Relaxed structures: Fm-3m NaF(100) on Pm-3m SrTiO3(100)

8 cells of NaF(100) on 5 of SrTiO3(100), with [010] along [012]; the film is strained by −4.0% and −4.0% in the plane and +1.5% along its normal. The learned potential PET-MAD placed the film on the substrate, for up to three pairs of terminations. DFT then relaxed up to 6 Å on each side of the interface, with the rest of the substrate held and the rest of the film rigid, and the same atoms of each slab alone.

The interface (64 F, 64 Na, 75 O, 25 Sr and 25 Ti atoms), relaxed in r2SCAN+rVV10:
253
Lattice="3.902 7.804 0 -7.804 3.902 0 0 0 50.4" pbc="T T F"
O -1.954 1.948 6.969
O -5.856 5.85 6.969
O -1.954 5.85 6.969
O 1.948 5.85 6.969
O -1.954 9.752 6.969
Sr -7.8 3.904 7.178
Sr -3.898 3.904 7.178
Sr 0.004 3.904 7.178
Sr -3.898 7.806 7.178
Sr 0.004 7.806 7.178
O -0.001 1.949 8.915
Ti -1.95 1.952 8.87
O -5.854 3.9 8.915
O -1.952 3.9 8.915
O 1.95 3.9 8.915
Ti -5.852 5.854 8.87
O -3.903 5.851 8.915
Ti -1.95 5.854 8.87
O -0.001 5.851 8.915
Ti 1.952 5.854 8.87
O -1.952 7.802 8.915
O 1.95 7.802 8.915
O -3.903 9.753 8.915
Ti -1.95 9.756 8.87
O -0.001 9.753 8.915
O -1.952 1.949 10.881
Sr -7.802 3.903 10.923
Sr -3.9 3.903 10.923
Sr 0.002 3.903 10.923
O -5.854 5.851 10.881
O -1.952 5.851 10.881
O 1.95 5.851 10.881
Sr -3.9 7.805 10.923
Sr 0.002 7.805 10.923
O -1.952 9.753 10.881
O -3.902 1.951 12.816
Ti -1.951 1.951 12.816
O 0 1.951 12.816
O -5.853 3.902 12.816
O -1.951 3.902 12.816
O 1.951 3.902 12.816
Ti -5.853 5.853 12.816
O -3.902 5.853 12.816
Ti -1.951 5.853 12.816
O 0 5.853 12.816
Ti 1.951 5.853 12.816
O -1.951 7.804 12.816
O 1.951 7.804 12.816
O -3.902 9.755 12.816
Ti -1.951 9.755 12.816
Sr 0 0 14.767
O -1.951 1.951 14.767
Sr -3.902 3.902 14.767
Sr 0 3.902 14.767
O -5.853 5.853 14.767
O -1.951 5.853 14.767
O 1.951 5.853 14.767
Sr -3.902 7.804 14.767
Sr 0 7.804 14.767
O -1.951 9.755 14.767
O -3.902 1.951 16.718
Ti -1.951 1.951 16.718
O 0 1.951 16.718
O -5.853 3.902 16.718
O -1.951 3.902 16.718
O 1.951 3.902 16.718
Ti -5.853 5.853 16.718
O -3.902 5.853 16.718
Ti -1.951 5.853 16.718
O 0 5.853 16.718
Ti 1.951 5.853 16.718
O -1.951 7.804 16.718
O 1.951 7.804 16.718
O -3.902 9.755 16.718
Ti -1.951 9.755 16.718
Sr 0 0 18.669
O -1.951 1.951 18.669
Sr -3.902 3.902 18.669
Sr 0 3.902 18.669
O -5.853 5.853 18.669
O -1.951 5.853 18.669
O 1.951 5.853 18.669
Sr -3.902 7.804 18.669
Sr 0 7.804 18.669
O -1.951 9.755 18.669
O -3.893 5.841 20.525
O 1.963 7.796 20.525
O 0.02 1.941 20.647
Ti -1.978 1.955 20.613
O -5.846 3.883 20.618
Ti -5.86 5.877 20.608
Ti -1.995 5.879 20.612
Ti 1.929 5.896 20.609
O -5.842 7.802 20.645
O -1.935 7.8 20.6
O -3.883 9.737 20.601
O 0.003 9.747 20.612
Ti -1.974 9.78 20.567
O -1.94 3.885 20.655
O 0.005 5.844 20.659
Sr -0.006 0.037 22.647
O -1.969 1.792 22.558
Sr -0.037 3.917 22.564
O -5.699 5.814 22.552
O -2.089 5.896 22.567
O 2.027 5.98 22.556
Sr -0.045 7.819 22.631
Sr -3.93 7.857 22.61
O -1.942 9.711 22.581
Sr -3.913 3.916 22.661
O -1.895 3.823 24.322
O 1.966 3.939 24.329
O -0.012 5.813 24.295
O 0.103 1.943 24.352
Ti -1.983 1.974 24.449
Ti 1.826 5.94 24.438
Ti -5.861 5.99 24.427
Ti -2.014 9.805 24.393
O -5.869 3.845 24.535
Ti -2.037 5.887 24.464
O -3.842 1.958 24.565
O -3.889 5.821 24.616
O -1.859 7.734 24.604
O 2.005 7.765 24.614
O -3.85 9.65 24.576
Na -0.025 3.883 26.191
F -1.368 2.017 26.477
F -1.877 5.225 26.479
F 1.319 5.742 26.51
F -5.952 6.444 26.513
Na -7.036 4.546 26.627
Na -4.607 8.576 26.688
Na -3.202 3.071 26.874
Na -0.829 7.038 26.916
Na -3.931 5.81 27.117
Na 1.932 7.785 27.112
F -5.044 3.924 27.4
F -2.85 7.709 27.426
F 0.032 8.871 27.423
F -3.982 10.588 27.402
Na -1.984 9.716 27.556
F -0.028 3.882 29.08
Na -1.023 1.962 29.419
Na 1.002 5.784 29.423
Na -5.912 6.766 29.378
F -2.935 2.977 29.478
F -6.922 4.868 29.548
Na -1.932 4.888 29.451
F -3.92 5.818 29.47
F -0.919 6.791 29.481
F 1.928 7.781 29.47
F -4.91 8.68 29.537
Na -4.946 3.902 29.587
Na -2.925 7.753 29.599
Na 0.006 8.79 29.601
Na -3.946 10.674 29.582
F -1.971 9.724 29.726
F -1.009 1.949 31.802
Na -2.953 2.923 31.826
Na -0.017 3.876 31.843
Na -6.87 4.853 31.832
F -1.954 4.861 31.798
Na -3.93 5.829 31.824
F 0.958 5.814 31.802
F -5.892 6.798 31.808
Na -0.976 6.809 31.829
Na 1.932 7.78 31.822
Na -4.897 8.735 31.832
F -4.904 3.89 31.882
F -2.938 7.762 31.885
F -0.006 8.764 31.881
Na -1.976 9.732 31.923
F -3.938 10.699 31.885
Na -0.997 1.929 34.171
F -2.948 2.904 34.171
Na -4.899 3.88 34.171
F -0.022 3.88 34.171
F -6.85 4.855 34.171
Na -1.973 4.855 34.171
F -3.924 5.831 34.171
Na 0.954 5.831 34.171
Na -5.875 6.806 34.171
F -0.997 6.806 34.171
Na -2.948 7.782 34.171
F 1.929 7.782 34.171
F -4.899 8.757 34.171
Na -0.022 8.757 34.171
F -1.973 9.733 34.171
Na -3.924 10.708 34.171
F -0.997 1.929 36.479
Na -2.948 2.904 36.479
F -4.899 3.88 36.479
Na -0.022 3.88 36.479
Na -6.85 4.855 36.479
F -1.973 4.855 36.479
Na -3.924 5.831 36.479
F 0.954 5.831 36.479
F -5.875 6.806 36.479
Na -0.997 6.806 36.479
F -2.948 7.782 36.479
Na 1.929 7.782 36.479
Na -4.899 8.757 36.479
F -0.022 8.757 36.479
Na -1.973 9.733 36.479
F -3.924 10.708 36.479
Na -0.997 1.929 38.786
F -2.948 2.904 38.786
Na -4.899 3.88 38.786
F -0.022 3.88 38.786
F -6.85 4.855 38.786
Na -1.973 4.855 38.786
F -3.924 5.831 38.786
Na 0.954 5.831 38.786
Na -5.875 6.806 38.786
F -0.997 6.806 38.786
Na -2.948 7.782 38.786
F 1.929 7.782 38.786
F -4.899 8.757 38.786
Na -0.022 8.757 38.786
F -1.973 9.733 38.786
Na -3.924 10.708 38.786
F -0.99 1.933 41.102
Na -2.942 2.908 41.112
F -4.891 3.884 41.102
Na -0.016 3.883 41.112
Na -6.844 4.859 41.112
F -1.965 4.86 41.102
Na -3.918 5.835 41.112
F 0.962 5.835 41.102
F -5.867 6.811 41.102
Na -0.991 6.81 41.112
F -2.941 7.786 41.102
Na 1.935 7.785 41.112
Na -4.893 8.761 41.112
F -0.014 8.762 41.102
Na -1.967 9.736 41.112
F -3.916 10.713 41.102
Na -0.996 1.927 43.413
Na -4.898 3.878 43.413
Na -1.972 4.854 43.413
Na 0.955 5.829 43.413
Na -5.874 6.805 43.413
Na -2.947 7.78 43.413
Na -0.021 8.756 43.413
Na -3.923 10.707 43.413
F -2.946 2.904 43.46
F -0.02 3.879 43.46
F -6.848 4.855 43.46
F -3.922 5.83 43.46
F -0.995 6.806 43.46
F 1.931 7.781 43.46
F -4.897 8.757 43.46
F -1.971 9.732 43.46

The strained slab of Fm-3m NaF(100) alone (64 F and 64 Na atoms), relaxed in r2SCAN+rVV10:
128
Lattice="3.902 7.804 0 -7.804 3.902 0 0 0 30.24" pbc="T T F"
F -0.994 1.93 6.995
Na -2.945 2.906 7.009
F -4.896 3.881 6.992
Na -0.019 3.882 7.018
Na -6.847 4.857 7.004
F -1.97 4.857 6.995
Na -3.921 5.832 7.01
F 0.956 5.832 6.997
F -5.872 6.808 6.993
Na -0.995 6.808 7.011
F -2.946 7.783 6.994
Na 1.932 7.783 7.012
Na -4.896 8.759 7.009
F -0.019 8.759 6.994
Na -1.97 9.734 7.01
F -3.921 10.71 6.992
Na -0.997 1.931 9.327
F -2.947 2.907 9.33
Na -4.899 3.883 9.324
F -0.021 3.882 9.333
F -6.849 4.858 9.328
Na -1.973 4.858 9.326
F -3.923 5.834 9.331
Na 0.954 5.833 9.328
Na -5.874 6.809 9.324
F -0.997 6.809 9.331
Na -2.948 7.785 9.327
F 1.929 7.784 9.331
F -4.899 8.76 9.33
Na -0.022 8.76 9.325
F -1.973 9.736 9.33
Na -3.924 10.711 9.324
F -0.997 1.932 11.654
Na -2.948 2.908 11.654
F -4.899 3.883 11.653
Na -0.021 3.883 11.654
Na -6.85 4.858 11.651
F -1.972 4.859 11.654
Na -3.924 5.834 11.653
F 0.954 5.834 11.655
F -5.874 6.81 11.653
Na -0.997 6.81 11.654
F -2.948 7.785 11.654
Na 1.929 7.785 11.654
Na -4.899 8.761 11.653
F -0.022 8.761 11.654
Na -1.973 9.736 11.653
F -3.924 10.712 11.653
Na -0.997 1.933 13.977
F -2.948 2.908 13.977
Na -4.899 3.884 13.977
F -0.021 3.884 13.977
F -6.85 4.859 13.977
Na -1.973 4.859 13.977
F -3.924 5.835 13.977
Na 0.954 5.835 13.977
Na -5.874 6.81 13.977
F -0.997 6.81 13.977
Na -2.948 7.786 13.977
F 1.929 7.786 13.977
F -4.899 8.761 13.977
Na -0.022 8.761 13.977
F -1.972 9.737 13.977
Na -3.924 10.712 13.977
F -0.997 1.933 16.284
Na -2.948 2.908 16.284
F -4.899 3.884 16.284
Na -0.021 3.884 16.284
Na -6.85 4.859 16.284
F -1.973 4.859 16.284
Na -3.924 5.835 16.284
F 0.954 5.835 16.284
F -5.874 6.81 16.284
Na -0.997 6.81 16.284
F -2.948 7.786 16.284
Na 1.929 7.786 16.284
Na -4.899 8.761 16.284
F -0.022 8.761 16.284
Na -1.972 9.737 16.284
F -3.924 10.712 16.284
Na -0.997 1.933 18.592
F -2.948 2.908 18.592
Na -4.899 3.884 18.592
F -0.021 3.884 18.592
F -6.85 4.859 18.592
Na -1.973 4.859 18.592
F -3.924 5.835 18.592
Na 0.954 5.835 18.592
Na -5.874 6.81 18.592
F -0.997 6.81 18.592
Na -2.948 7.786 18.592
F 1.929 7.786 18.592
F -4.899 8.761 18.592
Na -0.022 8.761 18.592
F -1.972 9.737 18.592
Na -3.924 10.712 18.592
F -0.989 1.937 20.908
Na -2.942 2.912 20.917
F -4.891 3.889 20.908
Na -0.015 3.888 20.917
Na -6.844 4.863 20.917
F -1.965 4.864 20.908
Na -3.917 5.838 20.917
F 0.962 5.839 20.908
F -5.867 6.815 20.908
Na -0.991 6.814 20.917
F -2.94 7.79 20.908
Na 1.936 7.79 20.917
Na -4.893 8.765 20.917
F -0.014 8.766 20.908
Na -1.966 9.741 20.917
F -3.916 10.717 20.908
Na -0.996 1.931 23.218
Na -4.898 3.882 23.218
Na -1.971 4.858 23.218
Na 0.955 5.833 23.218
Na -5.873 6.809 23.218
Na -2.947 7.784 23.218
Na -0.02 8.76 23.218
Na -3.922 10.711 23.218
F -2.946 2.908 23.265
F -0.02 3.883 23.265
F -6.848 4.859 23.265
F -3.921 5.834 23.265
F -0.995 6.81 23.265
F 1.932 7.785 23.265
F -4.897 8.761 23.265
F -1.97 9.736 23.265

The interface (64 F, 64 Na, 75 O, 25 Sr and 25 Ti atoms), relaxed in r2SCAN+rVV10:
253
Lattice="3.902 7.804 0 -7.804 3.902 0 0 0 50.4" pbc="T T F"
O -3.856 1.979 6.987
O 0.046 1.979 6.987
O -5.815 3.936 6.981
O -1.913 3.936 6.981
O -3.856 5.881 6.987
O 0.046 5.881 6.987
O -5.815 7.838 6.981
O -1.913 7.838 6.981
O 1.989 7.838 6.981
O -3.856 9.783 6.987
Ti -2.012 1.905 7.075
Ti -5.914 5.807 7.075
Ti -2.012 5.807 7.075
Ti 1.89 5.807 7.075
Ti -2.012 9.709 7.075
Sr -3.937 3.886 8.815
Sr -0.035 3.886 8.815
Sr -3.937 7.788 8.815
Sr -0.035 7.788 8.815
Sr 3.867 7.788 8.815
O -1.932 1.957 8.915
O -5.834 5.859 8.915
O -1.932 5.859 8.915
O 1.97 5.859 8.915
O -1.932 9.761 8.915
Ti -1.994 1.948 10.883
O -3.88 1.952 10.866
O 0.022 1.952 10.866
O -5.825 3.902 10.866
O -1.923 3.902 10.866
Ti -5.896 5.85 10.883
Ti -1.994 5.85 10.883
Ti 1.908 5.85 10.883
O -3.88 5.854 10.866
O 0.022 5.854 10.866
O -5.825 7.804 10.866
O -1.923 7.804 10.866
O 1.979 7.804 10.866
O -3.88 9.755 10.866
Ti -1.994 9.752 10.883
Sr 0 0 12.805
O -1.951 1.951 12.805
Sr -3.902 3.902 12.805
Sr 0 3.902 12.805
O -5.853 5.853 12.805
O -1.951 5.853 12.805
O 1.951 5.853 12.805
Sr -3.902 7.804 12.805
Sr 0 7.804 12.805
O -1.951 9.755 12.805
O -3.902 1.951 14.756
Ti -1.951 1.951 14.756
O 0 1.951 14.756
O -5.853 3.902 14.756
O -1.951 3.902 14.756
O 1.951 3.902 14.756
Ti -5.853 5.853 14.756
O -3.902 5.853 14.756
Ti -1.951 5.853 14.756
O 0 5.853 14.756
Ti 1.951 5.853 14.756
O -1.951 7.804 14.756
O 1.951 7.804 14.756
O -3.902 9.755 14.756
Ti -1.951 9.755 14.756
Sr 0 0 16.707
O -1.951 1.951 16.707
Sr -3.902 3.902 16.707
Sr 0 3.902 16.707
O -5.853 5.853 16.707
O -1.951 5.853 16.707
O 1.951 5.853 16.707
Sr -3.902 7.804 16.707
Sr 0 7.804 16.707
O -1.951 9.755 16.707
O -3.902 1.951 18.658
Ti -1.951 1.951 18.658
O 0 1.951 18.658
O -5.853 3.902 18.658
O -1.951 3.902 18.658
O 1.951 3.902 18.658
Ti -5.853 5.853 18.658
O -3.902 5.853 18.658
Ti -1.951 5.853 18.658
O 0 5.853 18.658
Ti 1.951 5.853 18.658
O -1.951 7.804 18.658
O 1.951 7.804 18.658
O -3.902 9.755 18.658
Ti -1.951 9.755 18.658
O -1.949 1.949 20.579
Sr -3.909 3.905 20.558
Sr 0.005 3.908 20.557
O 1.957 5.848 20.606
O -5.844 5.855 20.605
O -1.954 5.866 20.606
Sr -3.902 7.804 20.56
Sr -0.007 7.797 20.56
O -1.961 9.751 20.608
Sr -3.896 11.697 20.558
Ti -1.953 1.948 22.543
O -0.001 1.961 22.512
O -1.962 3.899 22.507
O 1.965 7.808 22.52
O 0.006 9.74 22.513
O -5.852 3.904 22.595
Ti -5.857 5.857 22.609
O -3.917 5.864 22.578
Ti -1.963 5.85 22.614
O -0.002 5.858 22.59
Ti 1.958 5.854 22.617
O -5.843 7.82 22.575
O -1.962 7.79 22.592
O -3.886 9.747 22.595
Ti -1.952 9.74 22.623
Sr -0.001 0.08 24.303
Sr -3.892 3.821 24.296
Sr -0.076 3.897 24.289
Sr -3.922 7.788 24.308
Sr 0.078 7.806 24.309
O -1.943 1.958 24.464
O -2.005 5.752 24.528
O -5.94 5.912 24.526
O 1.983 5.939 24.528
O -1.842 9.717 24.531
F 0.011 0.834 26.841
Na -1.892 1.98 26.764
F -3.791 3.136 26.838
F -0.724 3.878 26.826
Na -2.633 5.065 26.925
F 0.879 7.879 26.853
Na 1.202 2.746 26.956
Na 2.796 6.719 27.043
Na -1.042 9.024 27.012
Na -5.786 3.948 27.156
Na 0.104 5.867 27.155
F 2.009 4.736 27.309
F -4.629 5.853 27.273
F -1.802 7.013 27.294
F -3.003 9.844 27.329
Na -3.794 7.839 27.517
F -1.877 1.983 29.261
Na 0.042 0.967 29.385
F 1.059 2.881 29.446
Na -3.792 3.01 29.374
Na -0.854 3.901 29.369
F -2.77 4.917 29.443
Na 1.005 7.87 29.393
F -5.776 3.942 29.455
Na 2.007 4.861 29.546
Na -4.754 5.862 29.525
F 0.087 5.881 29.456
Na -1.837 6.896 29.537
F 2.926 6.857 29.462
F -0.903 8.891 29.456
Na -2.886 9.82 29.557
F -3.814 7.837 29.673
F 0.064 0.999 31.776
Na -1.875 1.986 31.765
Na 1.054 2.937 31.796
F -3.813 2.973 31.775
Na -5.775 3.939 31.801
F -0.886 3.924 31.774
Na -2.826 4.913 31.795
F 2.018 4.9 31.836
F -4.789 5.875 31.83
Na 0.079 5.884 31.804
F -1.858 6.872 31.833
Na 2.981 6.862 31.799
F 1.041 7.85 31.778
Na -0.9 8.837 31.801
F -2.858 9.804 31.839
Na -3.822 7.836 31.884
Na 0.075 1.012 34.135
F -1.876 1.987 34.135
Na -3.827 2.962 34.135
F 1.051 2.962 34.135
F -5.778 3.938 34.135
Na -0.9 3.938 34.135
F -2.851 4.913 34.135
Na 2.026 4.913 34.135
Na -4.802 5.889 34.135
F 0.075 5.889 34.135
Na -1.876 6.864 34.135
F 3.002 6.864 34.135
F -3.827 7.84 34.135
Na 1.051 7.84 34.135
F -0.9 8.815 34.135
Na -2.851 9.791 34.135
F 0.075 1.012 36.442
Na -1.876 1.987 36.442
F -3.827 2.962 36.442
Na 1.051 2.962 36.442
Na -5.778 3.938 36.442
F -0.9 3.938 36.442
Na -2.851 4.913 36.442
F 2.026 4.913 36.442
F -4.802 5.889 36.442
Na 0.075 5.889 36.442
F -1.876 6.864 36.442
Na 3.002 6.864 36.442
Na -3.827 7.84 36.442
F 1.051 7.84 36.442
Na -0.9 8.815 36.442
F -2.851 9.791 36.442
Na 0.075 1.012 38.75
F -1.876 1.987 38.75
Na -3.827 2.962 38.75
F 1.051 2.962 38.75
F -5.778 3.938 38.75
Na -0.9 3.938 38.75
F -2.851 4.913 38.75
Na 2.026 4.913 38.75
Na -4.802 5.889 38.75
F 0.075 5.889 38.75
Na -1.876 6.864 38.75
F 3.002 6.864 38.75
F -3.827 7.84 38.75
Na 1.051 7.84 38.75
F -0.9 8.815 38.75
Na -2.851 9.791 38.75
F 0.083 1.016 41.066
Na -1.869 1.991 41.075
F -3.819 2.967 41.066
Na 1.057 2.966 41.075
Na -5.771 3.942 41.075
F -0.892 3.943 41.066
Na -2.845 4.917 41.075
F 2.034 4.918 41.066
F -4.794 5.894 41.066
Na 0.082 5.893 41.075
F -1.868 6.869 41.066
Na 3.008 6.868 41.075
Na -3.82 7.844 41.075
F 1.059 7.845 41.066
Na -0.894 8.819 41.075
F -2.843 9.796 41.066
Na 0.077 1.01 43.376
F -1.874 1.986 43.423
Na -3.825 2.961 43.376
F 1.053 2.962 43.423
F -5.776 3.937 43.423
Na -0.899 3.936 43.376
F -2.849 4.913 43.423
Na 2.028 4.912 43.376
Na -4.801 5.887 43.376
F 0.077 5.888 43.423
Na -1.874 6.863 43.376
F 3.004 6.864 43.423
F -3.825 7.839 43.423
Na 1.052 7.838 43.376
F -0.898 8.815 43.423
Na -2.85 9.789 43.376
